Relaxed structures from a DFT study of interstitial C near the interface of SiO2 on the polar faces of 4H-SiC

They can include metastable forms and reference structures, such as a clean host or a free molecule. Learned potentials proposed many of the starting structures, and made any amorphous part.

A periodic cell (C183H16O126Si240, charge -2), relaxed in HSE06:
565
Lattice="10.6704 11.089 0 -11.524 11.089 0 -0.8096 0.6209 25.9901" pbc="T T T"
C 4.064 4.625 0.52
C 3.618 15.714 0.508
C 3.17 7.618 0.644
C 2.732 18.708 0.635
C 0.971 5.294 0.736
C -4.952 6.854 0.709
C 6.156 6.858 0.722
C -2.832 9.02 0.721
C 8.27 9.028 0.715
C 7.534 12.132 0.745
C -6.59 12.713 0.673
C 4.504 12.716 0.658
C 0.534 16.383 0.736
C 1.887 2.378 0.778
C -1.084 3.047 0.804
C -1.913 6.063 0.808
C 0.181 8.286 0.813
C -5.799 9.811 0.8
C 5.303 9.812 0.792
C -8.782 10.557 0.778
C 2.315 10.555 0.769
C -0.681 11.2 0.77
C 10.422 11.199 0.782
C -3.565 12.128 0.75
C 1.454 13.464 0.772
C -1.515 14.133 0.801
C -4.493 14.972 0.799
C 6.6 14.975 0.783
C -2.344 17.151 0.823
C -0.248 19.373 0.82
Si 2.754 5.845 1.183
Si 3.193 13.981 1.242
Si 2.315 16.935 1.181
Si -6.229 8.08 1.34
Si 4.876 8.081 1.347
Si -4.068 10.32 1.285
Si 7.031 10.322 1.284
Si -7.894 13.979 1.251
Si -5.787 16.212 1.312
Si 5.298 16.211 1.295
Si 0.606 3.575 1.4
Si -2.364 4.316 1.394
Si -0.228 6.581 1.442
Si -3.251 7.313 1.354
Si 1.893 8.814 1.352
Si -1.122 9.498 1.382
Si -7.065 11.037 1.383
Si 4.03 11.038 1.37
Si -10.066 11.748 1.397
Si 1.023 11.744 1.387
Si -4.928 13.258 1.373
Si 6.165 13.261 1.359
Si 0.172 14.662 1.399
Si -2.788 15.402 1.407
Si -3.672 18.407 1.366
Si 1.464 19.903 1.357
Si -1.545 20.585 1.39
Si -1.895 12.449 1.511
Si 9.204 12.451 1.511
Si -0.658 17.668 1.453
C 2.751 5.839 3.132
C 2.318 16.929 3.133
C -3.226 7.314 3.236
C -6.224 8.069 3.223
C 4.877 8.07 3.228
C 1.903 8.803 3.236
C -4.066 10.312 3.204
C 7.032 10.31 3.199
C 4.032 11.033 3.245
C 6.164 13.239 3.241
C -7.903 13.984 3.175
C 3.188 13.985 3.168
C -5.796 16.198 3.21
C 5.294 16.197 3.196
C -3.649 18.405 3.246
C 1.476 19.891 3.243
C 0.618 3.606 3.273
C -2.365 4.356 3.264
C -0.223 6.57 3.292
C -1.102 9.521 3.264
C -7.064 11.033 3.257
C -10.057 11.755 3.271
C 1.037 11.755 3.266
C -1.925 12.476 3.345
C 9.173 12.475 3.341
C -4.93 13.239 3.256
C 0.187 14.695 3.275
C -2.79 15.443 3.279
C -0.652 17.657 3.303
C -1.527 20.607 3.269
Si 2.341 4.123 3.829
Si 4.449 6.338 3.835
Si -4.509 8.57 3.839
Si 6.591 8.568 3.847
Si 4.877 14.474 3.845
Si 1.908 15.212 3.832
Si 4.016 17.428 3.827
Si 0.209 1.894 3.928
Si -0.655 4.843 3.894
Si -3.666 5.592 3.855
Si 1.496 7.07 3.853
Si -1.52 7.803 3.888
Si -7.493 9.305 3.875
Si 3.604 9.305 3.87
Si 0.615 10.024 3.883
Si 8.723 10.749 3.905
Si -2.374 10.751 3.91
Si -5.354 11.518 3.878
Si 5.741 11.517 3.864
Si -8.34 12.266 3.867
Si 2.754 12.265 3.859
Si -0.221 12.983 3.933
Si -3.227 13.721 3.909
Si 7.868 13.721 3.892
Si -6.214 14.474 3.859
Si -1.082 15.93 3.909
Si -4.087 16.681 3.871
Si 1.065 18.158 3.864
Si -1.945 18.89 3.901
Si 0.19 21.113 3.888
C 2.343 4.125 5.734
C -3.66 5.597 5.742
C 4.456 6.341 5.736
C 1.492 7.074 5.742
C -4.51 8.569 5.735
C 6.592 8.563 5.743
C 4.882 14.471 5.74
C 1.909 15.214 5.742
C 4.022 17.433 5.727
C 0.199 1.898 5.796
C -0.657 4.85 5.767
C -1.516 7.809 5.766
C -7.492 9.306 5.764
C 3.606 9.305 5.758
C 0.619 10.03 5.772
C -2.375 10.761 5.79
C 8.723 10.755 5.779
C -5.355 11.513 5.768
C 5.741 11.507 5.75
C -8.341 12.262 5.762
C 2.755 12.263 5.756
C -0.229 12.988 5.804
C -3.228 13.725 5.787
C 7.867 13.723 5.768
C -6.211 14.471 5.755
C -1.086 15.939 5.786
C -4.082 16.685 5.759
C 1.06 18.162 5.758
C -1.941 18.896 5.779
C 0.194 21.119 5.776
Si 0.64 3.63 6.379
Si -2.372 4.363 6.37
Si 2.761 5.845 6.382
Si -0.218 6.581 6.366
Si -3.236 7.33 6.36
Si -6.214 8.069 6.372
Si 4.884 8.067 6.374
Si 1.906 8.799 6.386
Si -1.089 9.533 6.399
Si -4.083 10.281 6.403
Si 7.013 10.279 6.396
Si -7.061 11.029 6.398
Si 4.035 11.027 6.388
Si -10.043 11.758 6.406
Si 1.054 11.757 6.403
Si -1.946 12.493 6.409
Si 9.15 12.485 6.385
Si -4.938 13.235 6.402
Si 6.156 13.228 6.374
Si -7.912 13.981 6.392
Si 3.183 13.983 6.386
Si 0.204 14.717 6.403
Si -2.799 15.452 6.399
Si -5.79 16.197 6.381
Si 5.299 16.202 6.359
Si 2.332 16.934 6.388
Si -0.651 17.667 6.392
Si -3.656 18.413 6.382
Si 1.479 19.888 6.395
Si -1.513 20.622 6.402
C 0.645 3.632 8.25
C -2.367 4.363 8.242
C -5.373 5.118 8.236
C -0.213 6.587 8.236
C -3.237 7.339 8.23
C 9.15 12.485 8.25
C 2.757 5.847 8.268
C -6.211 8.07 8.262
C 4.886 8.069 8.258
C -9.191 8.802 8.279
C 1.907 8.801 8.269
C -1.086 9.54 8.276
C -4.083 10.286 8.287
C 7.013 10.287 8.276
C -7.061 11.028 8.289
C 4.036 11.026 8.277
C -10.045 11.764 8.288
C 1.055 11.761 8.283
C -1.946 12.498 8.281
C -4.939 13.232 8.284
C 6.153 13.221 8.251
C -7.911 13.975 8.28
C 3.187 13.979 8.277
C 0.205 14.72 8.281
C -2.795 15.453 8.271
C -5.79 16.198 8.262
C 2.332 16.936 8.278
C -0.651 17.672 8.268
C -3.655 18.42 8.255
C -1.51 20.63 8.276
Si -1.056 3.111 8.843
Si -1.935 6.121 8.817
Si 6.564 14.952 8.828
Si 1.052 5.351 8.903
Si -4.934 6.837 8.885
Si -7.908 7.572 8.916
Si 3.189 7.57 8.911
Si 0.199 8.306 8.895
Si -2.801 9.052 8.902
Si -5.788 9.79 8.924
Si 5.31 9.789 8.916
Si -8.765 10.529 8.917
Si 2.334 10.526 8.909
Si -11.761 11.271 8.905
Si -0.661 11.272 8.905
Si -3.65 12.013 8.931
Si 7.448 12.013 8.909
Si 4.456 12.745 8.934
Si -9.613 13.495 8.922
Si 1.484 13.492 8.921
Si -1.506 14.221 8.913
Si -4.509 14.959 8.898
Si -7.495 15.7 8.912
Si 3.606 15.701 8.915
Si 0.626 16.443 8.921
Si -2.369 17.187 8.886
Si -5.361 17.927 8.896
Si -0.231 19.395 8.906
Si -3.226 20.145 8.899
Si -6.638 12.75 8.952
C -1.043 3.101 10.698
C -1.937 6.128 10.66
C 6.558 14.946 10.673
C -2.371 17.192 10.747
C 1.044 5.347 10.802
C -4.931 6.838 10.776
C -7.901 7.577 10.815
C 3.19 7.574 10.807
C 0.196 8.298 10.777
C -2.801 9.051 10.79
C -5.788 9.791 10.821
C 5.311 9.795 10.811
C -8.768 10.533 10.798
C 2.335 10.526 10.789
C -11.763 11.284 10.788
C -0.658 11.275 10.78
C -3.644 12.014 10.827
C 7.454 12.025 10.81
C -9.617 13.504 10.819
C 1.491 13.497 10.808
C -1.501 14.22 10.791
C -4.513 14.954 10.762
C -7.503 15.701 10.79
C 3.614 15.703 10.815
C 0.632 16.443 10.815
C -5.366 17.934 10.771
C -0.231 19.394 10.787
C -3.225 20.156 10.77
C -6.639 12.749 10.873
C 4.458 12.745 10.855
Si -2.363 4.362 11.08
Si -1.508 1.434 11.443
Si 0.605 3.628 11.45
Si -5.324 5.101 11.38
Si 2.758 5.847 11.435
Si -0.26 6.566 11.386
Si -3.215 7.307 11.381
Si -9.199 8.809 11.417
Si 1.898 8.804 11.411
Si -1.079 9.546 11.385
Si -4.077 10.287 11.442
Si 7.023 10.292 11.426
Si -10.052 11.773 11.402
Si 1.054 11.765 11.395
Si 6.182 13.263 11.439
Si 0.197 14.714 11.449
Si -2.813 15.471 11.375
Si -5.774 16.2 11.392
Si 2.342 16.942 11.448
Si -0.679 17.662 11.411
Si -3.655 18.412 11.398
Si -1.515 20.641 11.387
Si -6.195 8.07 11.462
Si 4.9 8.07 11.456
Si -7.074 11.008 11.481
Si 4.027 11.004 11.473
Si -1.927 12.506 11.456
Si -4.909 13.258 11.483
Si -7.924 14.003 11.494
Si 3.178 13.992 11.492
C -2.355 4.347 12.801
C -1.073 9.546 13.247
C 1.064 11.767 13.239
C -2.821 15.477 13.173
C -5.794 16.196 13.204
C -3.646 18.442 13.228
C -1.505 20.66 13.25
C -5.274 5.091 13.255
C 2.751 5.872 13.325
C -0.293 6.535 13.281
C -3.196 7.274 13.27
C -9.209 8.812 13.287
C 1.875 8.804 13.281
C -4.078 10.281 13.323
C 7.016 10.316 13.307
C -10.048 11.774 13.254
C 0.2 14.715 13.342
C 2.372 16.961 13.345
C -0.687 17.652 13.296
C -1.511 1.465 13.412
C 0.565 3.632 13.401
C -6.173 8.065 13.398
C 4.907 8.076 13.385
C -7.082 10.985 13.396
C 4.026 10.991 13.391
C -1.911 12.494 13.369
C -4.895 13.257 13.402
C 6.201 13.284 13.363
C -7.946 14.016 13.441
C 3.176 14.01 13.451
Si -0.9 4.799 13.83
Si -3.455 5.444 13.777
Si -1.501 7.816 13.834
Si -1.958 18.912 13.827
Si -2.737 2.889 13.856
Si -6.534 6.309 13.911
Si 4.516 6.311 13.882
Si 1.411 7.079 13.876
Si 6.66 8.56 13.935
Si -10.481 10.054 13.872
Si 0.619 10.057 13.876
Si -2.354 10.761 13.906
Si 8.729 10.788 13.909
Si 5.746 11.539 13.949
Si -6.174 14.536 13.935
Si 4.932 14.513 13.946
Si -1.183 15.912 13.897
Si 1.01 18.181 13.888
Si 0.227 1.88 13.981
Si 2.252 4.209 14.031
Si -4.428 8.533 13.956
Si -7.536 9.227 14.032
Si 3.553 9.226 14.023
Si -5.364 11.522 13.976
Si -8.363 12.249 13.95
Si 2.736 12.235 13.959
Si -0.186 12.973 13.967
Si -3.131 13.84 13.979
Si 1.849 15.286 14.014
Si -4.085 16.703 14.076
C -2.375 4.413 15.116
H 1.254 7.144 15.324
H 0.866 18.243 15.337
O -6.286 6.169 15.538
O 4.683 6.199 15.513
O -1.556 7.942 15.462
O -10.423 10.219 15.515
O 0.656 10.226 15.516
O -2.361 10.504 15.533
O 8.741 10.54 15.539
O -1.997 19.06 15.457
O 0.422 1.659 15.641
O 2.008 4.501 15.646
O -4.095 8.55 15.582
O 6.971 8.629 15.569
O -7.755 8.939 15.649
O 3.311 8.966 15.639
O -5.5 11.519 15.583
O 5.654 11.575 15.566
O -8.578 12.129 15.579
O 2.536 12.09 15.584
O 0.056 12.772 15.593
O -6.06 14.726 15.561
O 5.105 14.73 15.575
C -1.592 15.361 15.638
O 1.611 15.584 15.63
C -2.465 14.334 15.7
Si -2.602 9.005 16.122
Si -3.051 20.117 16.102
H -2.393 4.453 16.201
Si -9.995 11.636 16.208
Si 1.08 11.655 16.208
Si -6.277 16.072 16.443
H -1.102 15.711 16.541
Si 4.776 16.012 16.506
H -0.699 1.783 17.071
Si 2.45 5.164 17.072
O 2.42 6.782 17.081
Si -7.994 8.251 17.116
Si 3.058 8.273 17.101
Si 5.801 11.869 17.132
Si 1.996 16.227 17.074
O 2.041 17.842 17.083
Si -5.329 11.841 17.156
O 7.033 12.893 17.329
O -4.261 13 17.326
Si -2.773 13.645 17.386
O -7.589 15.724 17.369
O 3.474 15.665 17.394
O -4.811 5.285 17.643
O -5.232 16.418 17.618
O -2.319 8.942 17.684
O 4.472 12.588 17.726
O -2.787 20.082 17.671
O -6.545 8.192 17.809
O 4.517 8.225 17.782
O -4.998 10.382 17.783
O -9.881 11.487 17.807
O 1.215 11.512 17.809
O -6.706 12.429 17.801
O -1.07 1.587 17.94
O 6.058 10.438 17.852
O -1.731 12.544 17.896
O -9.002 9.099 18.059
O 2.066 9.12 18.062
O 1.552 4.617 18.309
O -2.762 14.966 18.349
O 1.092 15.678 18.296
Si 8.19 13.276 18.387
O -2.377 3.808 18.533
Si -5.489 9.103 18.626
Si 5.569 9.095 18.621
H -2.223 12.117 18.681
O -2.557 17.628 18.696
O -2.132 6.521 18.763
Si -9.6 10.325 18.931
Si 1.465 10.35 18.931
Si -3.141 19.113 18.911
Si -2.686 8.041 18.966
O -4.751 19.192 19.023
O -4.298 8.099 19.059
Si -6.98 13.294 19.144
Si 4.132 13.329 19.128
Si -5.218 5.06 19.236
O -8.549 13.682 19.238
Si -5.639 16.12 19.192
O 2.571 13.7 19.253
O -6.066 14.578 19.349
O 5.055 14.598 19.416
Si -2.817 16.172 19.386
Si -2.402 5.106 19.508
Si 1.899 3.714 19.618
Si 1.437 14.779 19.616
H -6.27 5.961 19.695
O 0.075 10.068 19.689
O -3.303 11.878 19.748
H -6.668 17.022 19.706
O -0.339 21.111 19.658
O 7.769 12.558 19.778
O -6.219 9.62 19.953
O 4.872 9.58 19.982
O 0.519 3.043 20.148
O -3.886 5.251 20.136
O 2.522 10.69 20.141
O 0.094 14.048 20.12
O -4.284 16.296 20.061
O -8.575 10.667 20.155
O -2.498 19.732 20.245
O -2.029 8.656 20.29
O 4.55 12.274 20.27
O -6.611 12.318 20.37
O -1.724 15.923 20.547
Si 4.064 10.79 20.65
O -1.323 4.865 20.682
Si -7.024 10.798 20.675
Si -1.423 20.784 20.806
O 2.47 4.61 20.875
Si -0.964 9.718 20.886
O 1.972 15.714 20.86
Si -2.859 12.078 21.214
Si -1.01 14.614 21.184
Si -0.504 3.602 21.279
O 9.276 10.991 21.324
Si 8.266 12.257 21.277
O -1.696 10.951 21.603
O -2.082 13.505 21.578
O -1.539 2.463 21.735
O 1.104 6.639 21.768
O 0.601 17.741 21.77
O -0.135 8.95 22.056
O -0.668 20.08 22.059
Si 1.694 5.188 22.174
O -6.57 10.653 22.226
O 4.522 10.705 22.207
O 6.939 12.03 22.205
Si 1.16 16.263 22.155
O -4.137 11.981 22.293
O -0.085 15.235 22.416
O 0.441 4.176 22.484
Si 0.247 7.58 22.76
Si -0.237 18.702 22.757
Si -5.455 11.496 23.073
Si 5.635 11.532 23.055
O -1.089 6.758 23.218
O -1.562 17.878 23.234
O 2.56 5.433 23.519
O 2.04 16.499 23.508
O -6.307 12.607 23.866
O 4.812 12.655 23.851
O 0.723 18.999 24.037
O -2.267 4.457 24.132
O 1.183 7.852 24.064
O -2.713 15.55 24.139
O 3.702 14.779 24.25
O -1.341 2.029 24.341
O -6.073 5.995 24.309
O -7.171 8.197 24.286
O -4.422 8.215 24.313
O 3.948 8.192 24.297
O 2.358 10.095 24.348
O -4.967 10.609 24.335
O 6.172 10.646 24.284
O -1.779 13.118 24.32
O -7.34 14.774 24.276
O -6.441 17.083 24.335
O -4.843 19.332 24.312
O -8.73 10.119 24.355
O -2.397 10.355 24.384
O -0.007 11.248 24.358
O -11.097 11.255 24.358
O -8.899 12.684 24.402
O 2.211 12.652 24.381
O -2.809 21.463 24.366
Si -1.491 5.865 24.49
Si -1.943 16.958 24.496
Si -7.821 16.24 24.628
Si 3.212 16.244 24.6
Si -5.798 7.508 24.831
Si 5.323 7.513 24.846
Si 2.445 8.546 24.785
Si -8.668 8.564 24.774
Si 7.315 9.673 24.85
Si -7.427 13.272 24.776
Si 3.659 13.281 24.763
Si -3.796 9.655 24.857
Si -9.599 11.33 24.927
Si 1.492 11.312 24.917
Si -1.481 11.625 24.886
Si 9.632 11.628 24.911
Si -2.299 3.118 25.072
Si -2.737 14.2 25.061
O -0.092 5.64 25.319
O -0.535 16.748 25.316
O -2.519 6.765 25.369
O -4.083 13.222 25.367
O 7.023 13.227 25.361
O -2.971 17.852 25.384
H 0.998 3.008 25.674
H -0.65 8.865 25.709
H -6.634 10.448 25.698
H 4.466 10.44 25.689
H 0.559 14.097 25.668
H -5.271 15.577 25.696
H 5.816 15.582 25.679
H -1.077 19.946 25.716
